Ca2Ga2Se5 (P-3m1)

Ca2Ga2Se5 was modelled from Ca2Al2Se5 (P-3m1; itself a constructed crystal) by replacing Al by Ga.

How was it computed?
HSE06+D3: hybrid DFT (VASP), gave the structure
G0W0@r2SCAN: many-body GW (VASP), at the HSE06+D3 geometry

Computing times, on virtual CPUs of a shared Intel Xeon server
Method | k-points | One run
HSE06+D3 (VASP) | 4×4×1 | 4.6 min on 2 CPUs
r2SCAN+D3(BJ) (VASP) | 7×7×2 | 4.5 min on 1 CPU
r2SCAN+rVV10 (VASP) | 7×7×2 | 15 min on 1 CPU
M06-SX (VASP) | 4×4×1 | 4.3 min on 2 CPUs
G0W0@r2SCAN (VASP) | 4×4×1 | 11 min on 16 CPUs
evGW@r2SCAN (VASP) | 3×3×1 | 6.3 min on 16 CPUs
One run is the wall time to compute the 9-atom cell from scratch, at fixed geometry with those k-points, plus any analysis of its bands, orbitals and charges, which differs between methods. Semilocal runs correct the energies, forces and stresses of HSE06+D3 (VASP) for a coarse k-mesh, and a single run's time leaves them out.

The G0W0@r2SCAN gap is rough, as its basis and k-mesh aren't fully converged. HSE06+D3 (VASP): In tests on layered crystals, this functional mostly had a layer's own lattice within 1%, but put the layers 2 to 3% too far apart. The HSE06+D3 k-mesh is coarse, which can put its gap about 0.05 eV off.

Where are the atoms?
data_Ca2Ga2Se5
_symmetry_space_group_name_H-M 'P-3m1'
_symmetry_Int_Tables_number 164
_cell_length_a 4.023
_cell_length_b 4.023
_cell_length_c 16.82
_cell_angle_alpha 90
_cell_angle_beta 90
_cell_angle_gamma 120
loop_
_atom_site_label
_atom_site_fract_x
_atom_site_fract_y
_atom_site_fract_z
Ga1 0.6667 0.3333 0.3391
Ca1 0.3333 0.6667 0.1048
Se1 0 0 0
Se2 0.3333 0.6667 0.3995
Se3 0.6667 0.3333 0.2024

What is known of its stability?
At 0 K, rev-vdW-DF2 in the program VASP finds no imaginary vibration at the zone centre, though r2SCAN+D3(BJ) in the program VASP finds a vibration that is very soft or unstable.

What does the calculation predict?
Property | HSE06+D3 | G0W0@r2SCAN
Band gap (eV) | 0.89 | 1.39
Volume per atom (Å³) | 26.19 | n/a

In HSE06+D3 the gap is direct; the valence edge is mainly Se p; the conduction edge is mainly Ga s and Se s. evGW@r2SCAN tends to overestimate gaps. The self-consistent evGW@r2SCAN in the program VASP gives a band gap of 1.61 eV. Local-orbital LDA in the program GPAW disagrees on the band gap, giving 0.00 eV. optPBE-vdW typically makes a semiconductor's gap 1.0 eV too narrow. OptPBE-vdW in the program VASP disagrees on the band gap, giving 0.00 eV.